Relaxed point defects in OsMg19S20 (Pmmm)

Each is one defect in a periodic cell, named by the atoms that it adds and removes. Nearby atoms may have rearranged, and its site needn't be the most stable one. Unless it was free, the lattice is the bulk crystal's, which may come from another functional.

S in place of one Mg atom (Mg75Os4S81, charge -2), relaxed in r2SCAN+rVV10:
160
Lattice="7.3399 -7.2952 0 -7.3399 -7.2952 0 0 0 -25.813" pbc="T T T"
Mg 3.332 -10.983 -25.803
Os 3.7 -7.403 -25.762
S -5.581 -5.732 -25.806
Mg -0.122 -3.749 -25.806
S -1.84 -1.838 -25.766
Os 0.02 -0.194 -25.72
S 5.565 -6.191 -25.364
Mg -1.762 -9.206 -23.437
Mg 1.777 -12.819 -23.338
Mg -5.447 -9.154 -23.298
Mg 1.758 -9.176 -23.345
S 3.613 -7.421 -23.281
S -3.653 -7.327 -23.348
S -0.005 -7.295 -23.35
Mg 1.869 -5.556 -23.314
Mg -1.852 -5.536 -23.328
S -3.687 -3.703 -23.281
S 0.042 -3.707 -23.292
Mg -1.843 -1.864 -23.28
S 0.066 -0.149 -23.25
S 3.694 -3.697 -23.232
Mg -1.772 -12.747 -23.078
S 0.019 -10.989 -23.108
Mg -3.652 -7.319 -20.752
Mg -3.653 -10.955 -20.695
Mg 0.02 -10.952 -20.67
S -1.834 -9.116 -20.66
Mg 0.002 -7.315 -20.743
Mg 3.664 -7.347 -20.701
S -1.827 -5.487 -20.678
S 1.847 -5.504 -20.664
Mg -3.691 -3.679 -20.721
Mg 0.018 -3.683 -20.719
S -1.826 -1.87 -20.659
Mg 0.031 -0.056 -20.684
S 1.844 -9.125 -20.634
S -5.486 -5.529 -20.645
S 5.501 -5.541 -20.59
S 1.855 -1.861 -20.643
S 0.007 -10.962 -18.066
Mg -1.829 -9.124 -18.12
Mg 1.842 -9.13 -18.099
S -3.659 -7.31 -18.069
S 0.007 -7.305 -18.076
S 3.68 -7.316 -18.058
Mg -5.492 -5.498 -18.106
Mg -1.828 -5.489 -18.114
Mg 1.842 -5.492 -18.109
Mg 5.514 -5.496 -18.059
S -3.664 -3.667 -18.074
S 0.011 -3.666 -18.075
S 3.682 -3.669 -18.067
Mg -1.831 -1.85 -18.102
Mg 1.853 -1.843 -18.096
S 0.007 -0.028 -18.062
S -1.825 -12.772 -15.477
Mg -3.662 -10.946 -15.503
Mg 0.011 -10.946 -15.502
S -5.496 -9.126 -15.486
S -1.825 -9.126 -15.493
S 1.841 -9.124 -15.488
Mg -3.658 -7.3 -15.511
Mg 0.005 -7.297 -15.511
Mg 3.678 -7.305 -15.501
S -5.498 -5.477 -15.49
S -1.827 -5.474 -15.49
S 1.845 -5.477 -15.49
Mg -3.663 -3.654 -15.507
Mg 0.01 -3.656 -15.506
S -1.826 -1.833 -15.486
Mg 0.01 -0.01 -15.499
Mg -1.827 -12.76 -12.903
S -3.661 -10.935 -12.909
S 0.008 -10.936 -12.911
Mg -5.498 -9.114 -12.907
Mg -1.826 -9.11 -12.915
Mg 1.843 -9.113 -12.91
S -7.332 -7.289 -12.906
S -3.663 -7.289 -12.911
S 0.009 -7.288 -12.911
S 3.678 -7.289 -12.908
Mg -5.496 -5.464 -12.91
Mg -1.828 -5.464 -12.91
Mg 1.843 -5.462 -12.911
S -3.664 -3.641 -12.909
S 0.008 -3.641 -12.909
Mg -1.826 -1.82 -12.905
Mg 0.004 -14.575 -10.307
S -1.826 -12.741 -10.334
S 1.838 -12.746 -10.332
Mg -3.665 -10.924 -10.315
Mg 0.009 -10.92 -10.324
Mg 3.677 -10.926 -10.307
S -5.498 -9.101 -10.33
S -1.828 -9.101 -10.336
S 1.843 -9.099 -10.333
S 5.511 -9.104 -10.327
Mg -3.663 -7.273 -10.313
Mg 0.006 -7.274 -10.312
Mg 3.682 -7.274 -10.311
S -1.828 -5.45 -10.331
S 1.842 -5.45 -10.331
Mg 0.006 -3.627 -10.308
S 0.01 -10.908 -7.763
S -3.666 -7.262 -7.76
S 0.005 -7.255 -7.753
S 3.689 -7.258 -7.761
S -0.004 -14.56 -7.749
Mg -1.832 -12.742 -7.721
Mg 1.847 -12.749 -7.712
S -3.668 -10.907 -7.746
S 3.675 -10.911 -7.738
Mg -5.511 -9.076 -7.713
Mg -1.833 -9.07 -7.724
Mg 1.857 -9.066 -7.724
Mg 5.511 -9.091 -7.695
Mg -1.834 -5.438 -7.707
Mg 1.842 -5.447 -7.713
S 0.005 -3.618 -7.738
S -1.84 -12.754 -5.174
Mg -3.671 -10.88 -5.151
Mg 0.026 -10.875 -5.218
S -5.535 -9.052 -5.166
S -1.845 -9.033 -5.193
S 1.886 -9.022 -5.193
S -5.491 -5.466 -5.171
S 1.837 -5.44 -5.161
Mg -0.01 -14.551 -5.076
Mg 3.645 -10.905 -5.084
S 5.51 -9.09 -5.119
Mg -3.667 -7.25 -5.084
Mg 0.004 -7.254 -5.095
Mg 3.691 -7.254 -5.084
S -1.83 -5.418 -5.146
Mg 0.01 -3.609 -5.089
S 0.08 -10.821 -2.842
S -3.733 -10.834 -2.686
Mg 1.75 -12.689 -2.475
Mg -1.782 -12.579 -2.546
S 3.661 -10.896 -2.515
Mg -1.777 -9.108 -2.486
Mg 5.485 -9.053 -2.454
Mg -5.507 -9.01 -2.516
Mg 1.798 -9.047 -2.497
S -3.687 -7.213 -2.492
S 0.006 -7.19 -2.491
Mg -1.859 -5.443 -2.516
Mg 1.864 -5.439 -2.529
S 0.02 -3.6 -2.509
S 3.716 -7.22 -2.435
S 7.287 -7.248 -2.403
S -1.541 -11.584 -0.307
S -5.351 -8.986 -0.011
S 1.779 -8.924 -0.023
S -1.789 -8.677 -0.042
Os -3.649 -7.21 -0.02
Os 0.022 -7.143 -0.019
S 2.005 -5.656 -0.006
S -1.845 -5.579 -0.017
Mg 3.515 -3.616 -0.049

S in place of one Mg atom (Mg75Os4S81, charge -4), loosely relaxed in r2SCAN+rVV10:
160
Lattice="7.3399 -7.2952 0 -7.3399 -7.2952 0 0 0 -25.813" pbc="T T T"
Mg -3.57 -10.634 -25.759
Mg 0.036 -3.719 -25.794
Mg 0.146 -11.415 -25.732
S -3.388 -7.969 -23.789
S 3.86 -10.648 -23.482
S 7.183 -7.333 -23.546
Mg 1.846 -9.104 -23.355
S 0.034 -7.289 -23.4
S 3.622 -7.271 -23.383
Mg -2.57 -5.729 -23.351
S 0.093 -11.02 -23.281
Mg -1.536 -9.288 -23.332
Mg -5.556 -8.968 -23.327
Mg 5.557 -9.04 -23.323
Mg 1.813 -5.491 -23.312
Mg 5.49 -5.507 -23.309
S 3.677 -3.802 -23.328
S 0.097 -3.607 -23.333
S -4.857 -5.923 -22.532
Mg 3.193 -11.338 -21.189
Mg -7.06 -7.039 -21.136
Mg -3.686 -10.888 -20.794
Mg 3.701 -7.315 -20.773
Mg -0.058 -7.237 -20.806
Mg -0.089 -3.577 -20.803
Mg -0.063 -10.905 -20.674
S -5.502 -9.089 -20.682
S 1.843 -9.117 -20.694
S -1.861 -9.042 -20.681
S 5.668 -8.9 -20.697
Mg -3.888 -7.093 -20.655
S 1.799 -5.464 -20.675
S -1.882 -5.394 -20.679
S 5.444 -5.412 -20.674
S 1.527 -12.629 -19.916
Mg 5.484 -9.07 -18.193
Mg -1.903 -5.389 -18.155
Mg -1.808 -12.751 -18.136
Mg 1.818 -9.123 -18.141
Mg -5.581 -9.042 -18.132
Mg -1.895 -9.046 -18.109
S 3.63 -7.251 -18.051
S -0.03 -7.24 -18.07
Mg 1.804 -5.432 -18.146
S 3.621 -3.605 -18.059
S -3.692 -7.265 -17.975
S -0.022 -3.613 -18.045
S 3.669 -10.861 -17.913
S -0.138 -10.793 -17.884
S 7.265 -7.302 -17.835
Mg 1.775 -12.705 -17.66
Mg -3.7 -10.909 -15.52
Mg -0.028 -7.258 -15.528
Mg 3.65 -7.268 -15.517
Mg -0.032 -3.608 -15.514
Mg -0.076 -10.86 -15.419
Mg 3.675 -10.874 -15.447
S -5.52 -9.098 -15.41
S -1.889 -9.057 -15.371
S 1.799 -9.066 -15.406
S 5.473 -9.093 -15.353
Mg -3.685 -7.27 -15.449
Mg 7.276 -7.296 -15.408
S -1.85 -5.446 -15.422
S 1.807 -5.438 -15.442
S 5.457 -5.427 -15.402
S 1.808 -12.72 -15.266
Mg -1.862 -9.086 -12.867
Mg 1.818 -9.086 -12.886
Mg 5.484 -9.101 -12.861
Mg -1.844 -5.449 -12.894
Mg 1.819 -5.449 -12.899
Mg 5.473 -5.447 -12.882
Mg 1.819 -1.812 -12.89
S -0.016 -14.566 -12.817
Mg 1.817 -12.737 -12.791
S -3.69 -10.921 -12.84
S -0.024 -10.913 -12.822
S 3.651 -10.923 -12.815
S -3.694 -7.266 -12.824
S -0.016 -7.269 -12.847
S 3.648 -7.268 -12.841
S -0.013 -3.631 -12.846
S -1.84 -12.754 -10.279
S 1.827 -12.755 -10.258
Mg -0.012 -10.924 -10.282
Mg 3.669 -10.927 -10.281
S -5.513 -9.106 -10.288
S -1.842 -9.108 -10.282
S 1.829 -9.109 -10.281
S 5.5 -9.109 -10.277
Mg -3.672 -7.287 -10.294
Mg -0.001 -7.282 -10.298
Mg 3.66 -7.281 -10.292
Mg 7.327 -7.288 -10.279
S -1.842 -5.461 -10.287
S 1.83 -5.461 -10.28
Mg -0.004 -3.642 -10.304
Mg 3.66 -3.642 -10.299
S -3.664 -10.945 -7.732
S 0.006 -10.945 -7.731
Mg -1.82 -9.128 -7.723
Mg 1.841 -9.118 -7.701
S -7.335 -7.295 -7.724
S -3.662 -7.303 -7.74
S 0.008 -7.298 -7.724
S 3.674 -7.297 -7.719
Mg -5.498 -5.464 -7.716
Mg -1.821 -5.47 -7.716
Mg 1.841 -5.474 -7.701
Mg 5.505 -5.472 -7.703
S -3.661 -3.643 -7.727
S 0.004 -3.65 -7.741
Mg -1.829 -1.823 -7.707
Mg 1.835 -1.837 -7.723
S -1.797 -9.151 -5.198
S 1.856 -9.13 -5.158
Mg -3.648 -7.322 -5.181
S -5.479 -5.478 -5.216
S -1.81 -5.486 -5.188
S 1.854 -5.489 -5.157
S 5.512 -5.487 -5.166
S 1.837 -1.856 -5.196
S -1.819 -1.829 -5.176
Mg 0.029 -10.972 -5.104
Mg -7.32 -7.3 -5.122
Mg 0.022 -7.304 -5.092
Mg 3.685 -7.308 -5.079
Mg -3.644 -3.66 -5.117
Mg 0.009 -3.675 -5.116
Mg 3.681 -3.664 -5.107
S -3.635 -7.304 -2.74
S 0.064 -11.01 -2.577
Mg -5.456 -9.103 -2.58
Mg -1.819 -9.127 -2.615
S -7.304 -7.321 -2.614
Mg -5.458 -5.53 -2.608
S 0.012 -3.701 -2.581
S 3.685 -3.668 -2.563
S -3.615 -3.642 -2.59
Mg -1.793 -1.822 -2.554
Mg 1.844 -9.129 -2.516
S 0.03 -7.319 -2.546
S 3.697 -7.311 -2.527
Mg -1.826 -5.532 -2.506
Mg 1.865 -5.517 -2.489
Mg 5.54 -5.512 -2.521
Os -3.543 -7.619 -0.277
S -1.614 -9.076 -0.23
S -5.285 -5.759 -0.203
Os 0.042 -14.521 -0.139
S -5.577 -8.96 -0.147
S 1.874 -8.938 -0.068
S 5.605 -8.886 -0.13
Os 0.036 -7.343 -0.06
S 5.478 -5.65 -0.067
Mg 3.546 -11.011 -0.028
Os 3.71 -7.323 -0.046
S -1.846 -5.761 -0.032
S 1.859 -5.674 -0.037

S in place of one Os atom (Mg76Os3S81, charge -2), loosely relaxed in r2SCAN+rVV10:
160
Lattice="7.3399 -7.2952 0 -7.3399 -7.2952 0 0 0 -25.813" pbc="T T T"
S -4.931 -9.083 -25.756
Os -3.637 -7.202 -25.804
Mg -1.747 -1.776 -23.369
S 0.012 -10.906 -23.283
Mg -1.842 -9.099 -23.305
Mg 1.855 -9.093 -23.305
S -3.657 -7.279 -23.324
S 0.008 -7.26 -23.34
S 3.678 -7.286 -23.336
Mg -5.527 -5.515 -23.308
Mg -1.855 -5.471 -23.265
Mg 1.869 -5.472 -23.259
Mg 5.543 -5.517 -23.301
Mg 1.744 -1.778 -23.334
S -3.625 -10.967 -23.202
S 3.656 -10.947 -23.211
S 0.005 -3.689 -23.187
S 0.005 -14.549 -23.047
Mg -3.658 -10.933 -20.691
Mg 0.007 -10.938 -20.708
Mg 3.672 -10.929 -20.695
S -1.817 -9.09 -20.667
S 1.829 -9.088 -20.667
Mg -3.678 -7.283 -20.704
Mg 0.004 -7.276 -20.71
Mg 3.695 -7.286 -20.708
Mg 0.003 -3.642 -20.681
Mg 0.004 -14.576 -20.628
S -1.843 -12.74 -20.618
S 1.857 -12.738 -20.625
S -5.476 -9.121 -20.642
S 5.489 -9.12 -20.642
S -1.835 -5.482 -20.638
S 1.846 -5.485 -20.639
Mg -1.837 -12.751 -18.09
Mg 1.842 -12.75 -18.093
S -3.666 -10.929 -18.056
S 0.002 -10.923 -18.07
S 3.67 -10.929 -18.057
Mg -5.497 -9.112 -18.099
Mg -1.831 -9.103 -18.105
Mg 1.834 -9.102 -18.105
Mg 5.5 -9.112 -18.103
S -3.668 -7.287 -18.06
S 0.002 -7.284 -18.06
S 3.671 -7.286 -18.06
Mg -1.838 -5.465 -18.093
Mg 1.841 -5.466 -18.093
S 0.003 -3.641 -18.068
S 0.004 -14.582 -18.048
Mg -0.001 -14.58 -15.494
S -1.835 -12.754 -15.485
S 1.832 -12.755 -15.485
Mg -3.671 -10.93 -15.5
Mg -0.001 -10.927 -15.504
Mg 3.667 -10.929 -15.501
S -5.508 -9.108 -15.483
S -1.836 -9.107 -15.484
S 1.833 -9.106 -15.484
S 5.506 -9.108 -15.485
Mg -3.672 -7.285 -15.501
Mg -0.002 -7.284 -15.502
Mg 3.669 -7.285 -15.502
S -1.837 -5.459 -15.485
S 1.834 -5.459 -15.485
Mg -0.002 -3.636 -15.502
S -0.004 -14.578 -12.91
Mg -1.839 -12.753 -12.908
Mg 1.831 -12.753 -12.909
S -3.673 -10.931 -12.908
S -0.004 -10.93 -12.909
S 3.665 -10.931 -12.91
Mg -5.509 -9.108 -12.907
Mg -1.838 -9.106 -12.908
Mg 1.829 -9.105 -12.909
Mg 5.501 -9.108 -12.91
S -3.675 -7.283 -12.909
S -0.004 -7.282 -12.909
S 3.667 -7.282 -12.909
Mg -1.84 -5.46 -12.908
Mg 1.831 -5.46 -12.909
S -0.004 -3.637 -12.909
Mg -0.005 -14.579 -10.324
S -1.839 -12.753 -10.333
S 1.828 -12.754 -10.333
Mg -3.675 -10.928 -10.315
Mg -0.006 -10.926 -10.312
Mg 3.663 -10.929 -10.317
S -5.513 -9.107 -10.332
S -1.84 -9.106 -10.333
S 1.829 -9.105 -10.334
S 5.501 -9.107 -10.334
Mg -3.677 -7.285 -10.314
Mg -0.006 -7.284 -10.315
Mg 3.664 -7.283 -10.315
S -1.842 -5.458 -10.333
S 1.829 -5.459 -10.333
Mg -0.006 -3.636 -10.315
S -0.007 -14.578 -7.771
S -3.675 -10.926 -7.761
S 3.661 -10.927 -7.762
S -3.677 -7.286 -7.758
S -0.007 -7.283 -7.758
S 3.663 -7.285 -7.759
S -0.008 -3.641 -7.75
Mg -1.848 -12.746 -7.726
Mg 1.834 -12.749 -7.726
S -0.006 -10.922 -7.747
Mg -5.506 -9.11 -7.708
Mg -1.84 -9.102 -7.71
Mg 1.826 -9.101 -7.712
Mg 5.492 -9.11 -7.719
Mg -1.848 -5.466 -7.723
Mg 1.834 -5.464 -7.725
Mg -0.007 -14.575 -5.198
S -1.862 -12.729 -5.196
S 1.845 -12.735 -5.194
S -5.493 -9.117 -5.171
S 1.816 -9.085 -5.151
S 5.475 -9.118 -5.18
S -1.852 -5.486 -5.177
S 1.834 -5.483 -5.179
Mg -3.678 -10.924 -5.117
Mg -0.007 -10.935 -5.108
Mg 3.66 -10.928 -5.127
S -1.831 -9.088 -5.146
Mg -3.699 -7.29 -5.106
Mg -0.007 -7.274 -5.107
Mg 3.682 -7.281 -5.112
Mg -0.005 -3.638 -5.138
S -0.024 -14.534 -2.785
S -3.656 -10.95 -2.598
S 3.64 -10.947 -2.614
Mg -1.877 -5.474 -2.558
Mg 1.849 -5.47 -2.56
S -0.014 -3.695 -2.639
Mg 1.793 -12.805 -2.517
S -0.004 -10.901 -2.531
Mg -1.863 -9.094 -2.506
Mg 1.838 -9.091 -2.514
S -3.692 -7.288 -2.473
S -0.013 -7.261 -2.477
S 3.658 -7.28 -2.485
Mg 5.521 -5.508 -2.514
Mg -1.764 -1.775 -2.472
Mg 1.688 -1.76 -2.383
Mg 0.007 -11.124 -0.001
S 5.062 -9.072 -0.014
S -1.779 -8.788 0.002
S 1.811 -8.796 -0.003
Os 0.016 -7.179 -0.003
Os 3.664 -7.211 -0.005
S -1.847 -5.561 -0.007
S 1.869 -5.569 -0.001
S -5.443 -5.48 -0.004
S 5.498 -5.511 -0.002
Mg -0.003 -3.98 -0.003
Mg 3.762 -3.828 -0.002
Mg -3.747 -3.732 -0.008
S 0.161 -1.603 -0.023

S in place of one Os atom (Mg76Os3S81, charge -4), relaxed in r2SCAN+rVV10:
160
Lattice="7.3399 -7.2952 0 -7.3399 -7.2952 0 0 0 -25.813" pbc="T T T"
S -4.573 -9.395 -25.798
S 4.571 -9.4 -25.804
S 0.001 -1.175 -25.803
Mg -5.767 -8.844 -23.82
Mg 5.769 -8.829 -23.837
S -0.003 -10.901 -23.265
Mg -1.892 -9.138 -23.339
Mg 1.89 -9.138 -23.338
S -3.671 -7.317 -23.329
S 3.67 -7.317 -23.329
S -0.001 -7.242 -23.335
Mg -5.539 -5.505 -23.283
Mg 5.535 -5.501 -23.283
Mg -1.859 -5.434 -23.298
Mg 1.854 -5.433 -23.299
S -3.775 -3.76 -23.159
S 3.767 -3.757 -23.157
S -0.003 -3.594 -23.225
S -0.001 -14.463 -22.891
Mg -0.001 -7.281 -20.753
Mg -0.002 -10.96 -20.713
Mg -3.701 -7.309 -20.742
Mg 3.698 -7.31 -20.743
Mg -3.666 -3.643 -20.704
Mg -0.003 -3.586 -20.725
Mg 3.662 -3.643 -20.702
S -5.478 -9.127 -20.568
S -1.817 -9.097 -20.647
S 1.815 -9.098 -20.647
S 5.474 -9.127 -20.565
S -5.491 -5.458 -20.551
S -1.83 -5.488 -20.635
S 1.827 -5.488 -20.635
S 5.487 -5.458 -20.551
Mg -0.003 -0.029 -20.516
Mg -5.49 -9.123 -18.093
Mg -1.833 -9.105 -18.116
Mg 1.831 -9.106 -18.116
Mg 5.487 -9.123 -18.091
Mg -5.496 -5.462 -18.07
Mg -1.834 -5.469 -18.11
Mg 1.832 -5.469 -18.111
Mg 5.493 -5.462 -18.069
S -0.001 -14.586 -17.973
S -3.665 -10.938 -18.021
S -0.001 -10.926 -18.038
S 3.662 -10.938 -18.022
S -3.657 -7.287 -18.028
S -0.001 -7.29 -18.038
S 3.654 -7.286 -18.027
S -0.001 -3.655 -18.037
Mg 0 -14.587 -15.47
S -1.835 -12.758 -15.461
S 1.834 -12.759 -15.461
Mg -3.67 -10.934 -15.498
Mg 0 -10.928 -15.502
Mg 3.669 -10.934 -15.498
S -5.503 -9.112 -15.465
S -1.833 -9.111 -15.469
S 1.832 -9.111 -15.469
S 5.503 -9.112 -15.464
Mg -3.663 -7.287 -15.502
Mg 0 -7.286 -15.505
Mg 3.663 -7.287 -15.502
S -1.835 -5.462 -15.468
S 1.834 -5.462 -15.469
Mg 0 -3.642 -15.505
S 0.001 -14.582 -12.909
Mg -1.837 -12.754 -12.909
Mg 1.839 -12.754 -12.909
S -3.667 -10.934 -12.909
S 0.001 -10.933 -12.909
S 3.67 -10.934 -12.91
Mg -5.499 -9.113 -12.909
Mg -1.831 -9.105 -12.909
Mg 1.833 -9.106 -12.909
Mg 5.501 -9.112 -12.909
S -3.669 -7.284 -12.91
S 0.001 -7.285 -12.909
S 3.671 -7.284 -12.909
Mg -1.832 -5.463 -12.91
Mg 1.834 -5.462 -12.91
S 0.001 -3.635 -12.909
S -1.833 -12.754 -10.358
S 1.836 -12.754 -10.358
S -5.502 -9.108 -10.353
S -1.83 -9.107 -10.35
S 1.833 -9.107 -10.35
S 5.505 -9.108 -10.354
S -1.833 -5.458 -10.352
S 1.837 -5.458 -10.352
Mg 0.002 -14.582 -10.348
Mg -3.667 -10.93 -10.32
Mg 0.002 -10.924 -10.314
Mg 3.671 -10.93 -10.319
Mg -3.661 -7.283 -10.316
Mg 0.002 -7.281 -10.311
Mg 3.664 -7.283 -10.315
Mg 0.002 -3.639 -10.311
S 0.002 -14.578 -7.846
S -3.66 -10.932 -7.797
S 0.002 -10.918 -7.779
S 3.664 -10.932 -7.796
S -3.652 -7.278 -7.791
S 0.002 -7.283 -7.779
S 3.656 -7.278 -7.79
S 0.002 -3.649 -7.781
Mg -1.843 -12.751 -7.747
Mg 1.847 -12.751 -7.747
Mg -5.486 -9.116 -7.728
Mg -1.83 -9.098 -7.702
Mg 1.834 -9.098 -7.703
Mg 5.491 -9.115 -7.728
Mg -1.831 -5.46 -7.708
Mg 1.835 -5.46 -7.707
S -1.85 -12.744 -5.264
S 1.853 -12.744 -5.264
S -5.475 -9.117 -5.259
S 5.478 -9.117 -5.259
Mg 0.002 -0.025 -5.298
S -1.814 -9.087 -5.17
S 1.818 -9.087 -5.17
S -1.827 -5.478 -5.181
S 1.831 -5.477 -5.18
Mg -3.675 -10.926 -5.111
Mg 0.002 -10.949 -5.105
Mg 3.678 -10.926 -5.111
Mg -3.7 -7.302 -5.072
Mg 0.002 -7.271 -5.065
Mg 3.703 -7.302 -5.072
Mg 0.001 -3.57 -5.086
S 0.001 -14.451 -2.921
S -3.568 -11.039 -2.654
S 3.568 -11.04 -2.655
S 0 -10.887 -2.553
S 0.001 -3.572 -2.588
Mg -1.802 -12.781 -2.541
Mg 1.804 -12.783 -2.541
Mg -1.889 -9.121 -2.476
Mg 1.893 -9.122 -2.476
S -3.671 -7.306 -2.484
S 3.672 -7.305 -2.484
S 0.001 -7.229 -2.481
Mg -1.852 -5.413 -2.525
Mg 1.852 -5.413 -2.525
Mg -5.774 -8.799 -1.939
Mg 5.775 -8.795 -1.94
Mg 0.003 -11.114 -0.003
S -1.674 -8.758 -0.001
S 1.673 -8.758 0
Os -3.555 -7.27 0.001
Os 3.558 -7.275 0
Os -0.003 -7.139 -0.001
S -5.597 -5.676 -0.005
S 5.594 -5.674 -0.004
S -1.802 -5.481 -0.006
S 1.803 -5.483 -0.005
Mg -3.859 -4.118 -0.005
Mg 3.856 -4.114 -0.011
Mg -0.006 -3.613 -0.003

Mg in place of one S atom (Mg77Os4S79, charge +2), loosely relaxed in r2SCAN+rVV10:
160
Lattice="7.3399 -7.2952 0 -7.3399 -7.2952 0 0 0 -25.813" pbc="T T T"
Mg -0.413 -10.461 -25.794
Mg 4.077 -10.414 -25.793
S 1.834 -8.914 -25.809
Os -7.061 -7.104 -25.81
Os -3.939 -7.122 -25.809
S -1.914 -5.639 -25.808
S 5.585 -5.634 -25.808
Mg 0.032 -3.882 -25.81
Mg 3.634 -3.872 -25.81
S 0.039 -10.96 -23.42
S 3.625 -10.963 -23.432
S -7.305 -7.293 -23.352
S -3.705 -7.294 -23.351
S -0.025 -7.31 -23.356
S 3.697 -7.312 -23.357
Mg 1.832 -9.08 -23.265
Mg -1.853 -5.506 -23.274
Mg 5.523 -5.505 -23.271
S -0.003 -3.668 -23.334
S 3.673 -3.668 -23.334
Mg 1.837 -1.837 -23.27
Mg -1.882 -9.075 -23.238
Mg 1.836 -5.53 -23.242
Mg -1.786 -1.779 -23.238
Mg -5.508 -5.616 -23.124
S -1.816 -12.765 -20.721
S 1.834 -12.739 -20.669
Mg -0.007 -10.925 -20.661
Mg 3.676 -10.929 -20.66
S -1.842 -9.118 -20.718
S 1.837 -9.124 -20.724
Mg -0.007 -7.293 -20.671
Mg 3.68 -7.294 -20.67
S -1.854 -5.471 -20.723
S 1.836 -5.484 -20.708
Mg 0.003 -3.662 -20.671
Mg 3.668 -3.659 -20.671
S -1.828 -1.826 -20.719
S 1.834 -1.83 -20.711
Mg -7.327 -7.294 -20.647
Mg -3.685 -7.294 -20.647
Mg -1.832 -12.766 -18.08
Mg 1.836 -12.761 -18.051
S -0.001 -10.939 -18.106
S 3.672 -10.938 -18.106
Mg -1.838 -9.122 -18.07
Mg 1.835 -9.117 -18.081
S -3.671 -7.298 -18.105
S -0.005 -7.298 -18.117
S 3.675 -7.298 -18.116
Mg -1.838 -5.47 -18.081
Mg 1.835 -5.477 -18.077
S -0.001 -3.653 -18.114
S 3.671 -3.653 -18.114
Mg -1.832 -1.827 -18.07
Mg 1.836 -1.833 -18.08
S 0.002 -0.003 -18.106
Mg -0.002 -10.942 -15.491
S -1.837 -9.122 -15.507
S 1.835 -9.119 -15.511
Mg -3.67 -7.3 -15.489
Mg -0.001 -7.298 -15.493
Mg 3.672 -7.298 -15.493
S -5.505 -5.473 -15.504
S -1.836 -5.475 -15.51
S 1.835 -5.477 -15.51
S 5.506 -5.475 -15.51
Mg 0.001 -3.654 -15.493
Mg 3.669 -3.653 -15.493
Mg -3.668 -3.647 -15.491
S -1.833 -1.827 -15.507
S 1.835 -1.829 -15.51
Mg 0 -0.004 -15.489
S 0 -10.946 -12.908
Mg -1.836 -9.124 -12.912
Mg 1.835 -9.121 -12.911
S -3.671 -7.3 -12.908
S -0.001 -7.3 -12.907
S 3.671 -7.299 -12.907
Mg -5.505 -5.475 -12.915
Mg -1.834 -5.477 -12.911
Mg 1.834 -5.479 -12.91
Mg 5.505 -5.477 -12.911
S -3.67 -3.651 -12.908
S 0.001 -3.654 -12.907
S 3.669 -3.654 -12.907
Mg -1.834 -1.829 -12.912
Mg 1.836 -1.832 -12.911
S 0.001 -0.005 -12.908
Mg -0.003 -10.946 -10.33
S -1.836 -9.126 -10.312
S 1.835 -9.123 -10.306
Mg -3.668 -7.306 -10.331
Mg -0.001 -7.301 -10.324
Mg 3.671 -7.303 -10.325
S -5.505 -5.478 -10.318
S -1.836 -5.479 -10.307
S 1.835 -5.481 -10.304
S 5.505 -5.479 -10.307
Mg -3.667 -3.651 -10.331
Mg 0.001 -3.659 -10.324
Mg 3.669 -3.657 -10.324
S -1.833 -1.831 -10.313
S 1.835 -1.833 -10.307
Mg -0.002 -0.01 -10.331
Mg -1.838 -9.131 -7.751
Mg -5.505 -5.476 -7.783
Mg -1.834 -1.836 -7.752
S -0.002 -10.945 -7.713
Mg 1.835 -9.124 -7.737
S -3.669 -7.308 -7.711
S -0.005 -7.306 -7.693
S 3.675 -7.306 -7.693
Mg -1.837 -5.479 -7.737
Mg 1.834 -5.485 -7.738
Mg 5.508 -5.479 -7.738
S -3.668 -3.651 -7.714
S -0.002 -3.661 -7.697
S 3.671 -3.661 -7.698
Mg 1.836 -1.842 -7.739
S -0.001 -0.014 -7.711
S 1.834 -12.749 -5.184
Mg -0.009 -10.934 -5.164
Mg -3.676 -7.313 -5.175
Mg -3.663 -3.642 -5.166
Mg 0.004 -0.015 -5.175
S -1.812 -12.773 -5.088
S -1.838 -9.132 -5.09
S 1.836 -9.139 -5.084
Mg -0.007 -7.302 -5.138
Mg 3.679 -7.303 -5.138
S -1.86 -5.479 -5.086
S 1.836 -5.494 -5.101
Mg 0.002 -3.673 -5.139
Mg 3.668 -3.669 -5.14
S -1.833 -1.84 -5.088
S 1.834 -1.837 -5.102
Mg -5.508 -5.653 -2.78
Mg -1.883 -9.088 -2.567
Mg 1.835 -5.542 -2.563
Mg -1.788 -1.791 -2.566
Mg 1.832 -9.09 -2.539
S -7.304 -7.303 -2.462
S -3.708 -7.304 -2.462
S -0.027 -7.322 -2.455
S 3.697 -7.324 -2.455
Mg -1.856 -5.519 -2.527
Mg 5.523 -5.516 -2.53
S -0.008 -3.679 -2.476
S 3.675 -3.678 -2.477
Mg 1.835 -1.851 -2.539
S 0.061 -10.989 -2.36
S 3.602 -10.993 -2.344
Mg 1.862 -12.271 -0.089
S -5.507 -8.889 0.002
S -2.058 -8.734 -0.001
S 5.745 -8.725 -0.002
Os -0.096 -7.31 0.002
Os 3.772 -7.313 0.002
S 1.839 -5.747 0.002
